Relaxed point defects in SrCa2O3 (P-3m1)

Each is one defect in a periodic cell, named by the atoms that it adds and removes. Nearby atoms may have rearranged, and its site needn't be the most stable one. Unless it was free, the lattice is the bulk crystal's, which may come from another functional.

O in place of one Ca atom (Ca17O28Sr9, charge +1, atomic moments summing to 0.9 μB), loosely relaxed in r2SCAN:
54
Lattice="-10.4224 0 0 -5.2112 -9.0261 0 -5.2112 3.0087 8.5352" pbc="T T T"
Sr -15.599 -9.002 0.024
Sr -13.895 -6.068 0.015
O -13.655 -8.164 1.429
O -10.333 -8.026 1.508
O -12.218 -5.016 1.545
O -8.731 -4.994 1.527
O -6.908 -2.079 1.512
O -10.456 -1.958 1.546
O -3.476 -2.006 1.51
O -5.43 -5.393 1.64
O -6.649 -7.551 1.686
O -15.834 -6.835 2.018
Ca -12.174 -7.013 2.926
Ca -10.44 -4.008 2.907
Ca -8.708 -0.999 2.928
Ca -5.205 -1.003 2.867
Ca -8.728 -6.927 2.968
Ca -13.848 -4.042 2.971
Ca -7.054 -4.022 2.966
Ca -12.115 -1.052 2.978
O -5.214 -3.039 4.223
O -3.45 0.013 4.222
O -10.432 -6.004 4.273
O -13.755 -5.946 4.339
O -12.185 -3 4.259
O -8.706 -3.012 4.274
O -10.421 -0.164 4.347
O -6.956 -0.001 4.267
O -7.131 -5.916 4.4
Ca -15.657 -5.057 5.518
Ca -12.133 1.033 5.517
Ca -8.727 1.018 5.51
Ca -13.955 -1.979 5.602
Ca -6.961 -2.008 5.645
Ca -5.219 1.012 5.645
Ca -12.141 -5.023 5.65
Ca -8.725 -4.998 5.691
Ca -10.407 -2.028 5.651
O -17.4 -4.007 7.034
O -13.947 -4.025 6.99
O -15.634 -1.007 6.978
O -12.179 -0.957 6.989
O -8.692 -1.047 7.047
O -13.927 2.026 7.043
O -10.362 1.964 6.983
O -10.475 -3.986 7.078
O -6.918 2.033 7.051
Sr -13.912 -6.041 8.449
Sr -12.311 -2.923 8.352
Sr -12.077 2.952 8.446
Sr -15.675 -3.012 8.531
Sr -13.923 0.03 8.532
Sr -10.418 -0.001 8.465
Sr -6.955 0.002 8.525

Sr in place of one O atom (Ca18O26Sr10, charge +1, atomic moments summing to 0.5 μB), loosely relaxed in r2SCAN:
54
Lattice="-10.4224 0 0 -5.2112 -9.0261 0 -5.2112 3.0087 8.5352" pbc="T T T"
Sr -13.908 -6.04 0.037
Sr -6.937 -6.039 0.038
Sr -12.17 -3.029 0.009
Sr -8.672 -3.03 0.008
Sr -6.917 -0.017 0.015
Sr -3.503 -0.016 0.017
Sr -10.423 -6.019 0.094
O -13.701 -8.025 1.549
O -5.212 -4.931 1.537
O -10.418 -2.069 1.452
O -6.89 -2.049 1.535
O -3.531 -2.049 1.533
O -10.423 -8.037 1.588
O -7.145 -8.02 1.555
O -12.169 -5.003 1.584
O -8.677 -5.003 1.584
Sr -10.424 0.072 2.263
Ca -12.129 -7.013 2.939
Ca -8.718 -7.011 2.939
Ca -13.893 -3.997 2.904
Ca -10.422 -3.988 2.926
Ca -6.952 -3.997 2.904
Ca -5.212 -1.009 2.906
Ca -8.294 -1.217 3.049
Ca -15.635 -6.505 3.089
Ca -12.554 -1.217 3.051
O -10.423 -6.01 4.312
O -13.882 -5.932 4.316
O -6.964 -5.935 4.317
O -8.62 -3.052 4.301
O -15.634 -3.013 4.295
O -12.226 -3.05 4.302
O -6.886 -0.031 4.323
O -3.536 -0.03 4.323
Ca -12.201 -4.983 5.606
Ca -8.645 -4.983 5.607
Ca -5.211 0.947 5.616
Ca -15.633 -4.957 5.749
Ca -10.423 -2.058 5.674
Ca -13.937 -2.036 5.746
Ca -6.909 -2.035 5.746
Ca -12.198 1.027 5.687
Ca -8.647 1.026 5.685
O -10.422 -3.991 6.956
O -15.633 -1.022 7.048
O -12.166 -1.02 6.993
O -8.677 -1.019 6.994
O -13.858 1.985 6.964
O -10.421 1.999 6.979
O -6.985 1.987 6.963
O -17.367 -4.016 7.058
O -13.9 -4.015 7.058
Sr -10.422 -6.044 8.089
Sr -10.422 -0.016 8.491

Ca in place of one O atom (Ca19O26Sr9, charge -1, atomic moments summing to 0.5 μB), loosely relaxed in r2SCAN:
54
Lattice="-10.4224 0 0 -5.2112 -9.0261 0 -5.2112 3.0087 8.5352" pbc="T T T"
Sr -6.932 -6.025 0.025
Sr -3.492 -6.021 0.021
Sr -8.691 -2.984 0.023
Sr -1.745 -2.999 0.015
Sr -6.965 -0.016 0.027
Sr -3.476 -0.013 0.018
Sr -10.423 -6.019 0.078
O -13.809 -7.951 1.547
O -7.021 -8.001 1.532
O -5.214 -4.934 1.535
O -10.456 -2.085 1.548
O -6.886 -2.038 1.535
O -3.534 -2.035 1.53
O -10.422 -8.021 1.585
O -12.16 -5.005 1.58
O -8.682 -5.006 1.583
Ca -10.401 0.012 2.261
Ca -12.156 -7.021 2.937
Ca -8.679 -7.029 2.934
Ca -13.895 -4.007 2.898
Ca -10.424 -4.006 2.933
Ca -6.948 -4.011 2.898
Ca -5.207 -1.003 2.898
Ca -15.62 -6.628 3.006
Ca -12.478 -1.2 3.015
Ca -8.351 -1.198 3.029
O -10.421 -6.024 4.3
O -13.896 -5.929 4.312
O -6.945 -5.938 4.305
O -12.22 -3.053 4.312
O -8.625 -3.058 4.308
O -15.633 -3.005 4.288
O -6.878 -0.041 4.315
O -3.532 -0.038 4.311
Ca -12.199 -4.997 5.628
Ca -8.645 -5 5.627
Ca -5.209 0.961 5.636
Ca -15.635 -4.981 5.721
Ca -10.423 -2.068 5.664
Ca -13.932 -2.027 5.728
Ca -6.914 -2.029 5.726
Ca -12.207 1.026 5.674
Ca -8.641 1.022 5.669
O -13.883 1.987 6.948
O -17.358 -4.017 7.047
O -13.91 -4.017 7.048
O -10.42 -3.985 6.951
O -15.635 -1.031 7.044
O -12.17 -1.015 6.974
O -8.68 -1.01 6.967
O -10.423 2.004 6.97
O -6.967 1.984 6.951
Sr -10.429 -6.004 8.206
Sr -10.428 -0.001 8.496
